Relaxed structures: P41212 SiO2(101) on P-3m1 Ba5Ta4O15(0001)

2 cells of SiO2(101) on 3 of Ba5Ta4O15(0001), with [11-1] along [1-100]; the film is strained by +2.5% and +1.0% in the plane and +0.4% along its normal. The learned potential PET-MAD placed the film on the substrate, for up to three pairs of terminations. DFT then relaxed up to 6 Å on each side of the interface, with the rest of the substrate held and the rest of the film rigid, and the same atoms of each slab alone.

The strained slab of P41212 SiO2(101) alone (80 O and 40 Si atoms), relaxed in r2SCAN+rVV10:
120
Lattice="0 10.0095 0 -8.6685 -5.0047 0 0 0 33.6" pbc="T T F"
O -2.018 2.942 6.885
O -6.349 5.444 6.891
O -3.106 0.577 7.983
Si -2.099 1.952 8.044
O -7.447 3.081 7.981
Si -6.437 4.453 8.048
O -0.715 1.184 8.549
O -5.058 3.677 8.554
O -5.528 -0.218 8.657
O -1.197 7.285 8.659
O -3.688 -1.97 8.777
Si -7.014 -0.664 8.777
O -8.021 0.531 8.777
Si -2.684 6.842 8.776
Si -3.915 -0.328 8.968
Si -8.252 2.173 8.968
O -7.402 -2.116 9.099
O -3.077 5.39 9.095
O -2.693 2.712 9.439
O -7.031 5.209 9.444
Si -8.106 -3.623 9.453
Si -3.775 3.883 9.452
O -3.699 0 10.529
O -8.033 2.501 10.529
O -8.581 -3.438 10.984
O -4.246 4.067 10.984
Si -3.737 -0.44 12.082
Si -8.071 2.062 12.082
O -4.799 -1.66 12.151
O -0.465 5.847 12.151
Si -8.65 -2.942 12.49
O -2.265 -0.947 12.516
O -6.599 1.555 12.516
Si -4.315 4.566 12.49
O -1.03 3.285 12.609
O -5.364 5.787 12.609
O -7.201 -2.399 12.958
O -2.867 5.108 12.958
Si -5.619 -2.698 13.079
O -4.157 0.781 13.055
O -8.492 3.283 13.055
Si -1.284 4.809 13.079
O -0.469 0.831 13.416
O -4.804 3.333 13.416
Si -5.33 1.803 13.483
Si -0.996 9.31 13.483
O -5.142 -2.475 14.602
O -0.808 5.032 14.602
O -5.758 1.466 14.999
O -1.424 8.973 14.999
Si -5.222 -3.015 16.118
Si -0.888 4.492 16.118
O -1.947 3.27 16.182
O -6.282 5.772 16.182
O -8.086 -1.02 16.549
Si -1.468 -0.512 16.522
Si -5.802 1.99 16.522
O -3.752 6.487 16.549
O -2.517 0.71 16.641
O -6.851 3.212 16.641
O -0.019 0.03 16.991
O -4.354 2.533 16.991
O -5.644 -1.795 17.087
Si -2.771 2.234 17.111
Si -7.106 4.737 17.111
O -1.31 5.713 17.087
O -6.29 0.758 17.449
O -1.956 8.265 17.449
Si -6.817 -0.772 17.516
Si -2.483 6.735 17.516
O -2.295 2.457 18.634
O -6.629 4.959 18.634
O -7.245 -1.109 19.032
O -2.911 6.398 19.032
O -3.434 0.695 20.214
Si -2.375 1.917 20.15
O -7.768 3.197 20.214
Si -6.709 4.419 20.15
Si -7.289 -0.585 20.555
O -0.905 1.409 20.581
O -5.239 3.912 20.581
Si -2.955 6.922 20.555
O -4.003 -1.866 20.673
O -8.338 0.637 20.673
O -5.84 -0.042 21.023
O -1.506 7.465 21.023
Si -4.258 -0.341 21.143
Si -8.592 2.161 21.143
O -2.797 3.137 21.12
O -7.131 5.64 21.12
Si -8.303 -3.343 21.537
O -7.771 -1.813 21.498
Si -3.969 4.164 21.537
O -3.436 5.694 21.498
O -3.798 -0.147 22.662
O -8.133 2.356 22.662
O -0.023 1.384 23.086
O -4.357 3.886 23.086
Si -3.49 -0.472 24.203
Si -7.824 2.031 24.203
O -1.952 -0.854 24.344
O -6.286 1.649 24.344
O -4.421 -1.861 24.524
O -0.087 5.646 24.524
Si -8.561 -3.219 24.628
Si -4.227 4.288 24.628
Si -5.531 -2.901 24.791
O -7.052 -2.526 24.845
Si -1.196 4.607 24.791
O -2.718 4.981 24.845
O -0.884 3.081 24.907
O -5.218 5.583 24.907
O -3.979 0.704 25.134
O -8.313 3.207 25.134
O -0.212 0.643 25.648
O -4.546 3.145 25.648
Si -5.259 1.607 25.672
Si -0.924 9.114 25.672
O -5.957 1.154 26.962
O -1.622 8.661 26.962
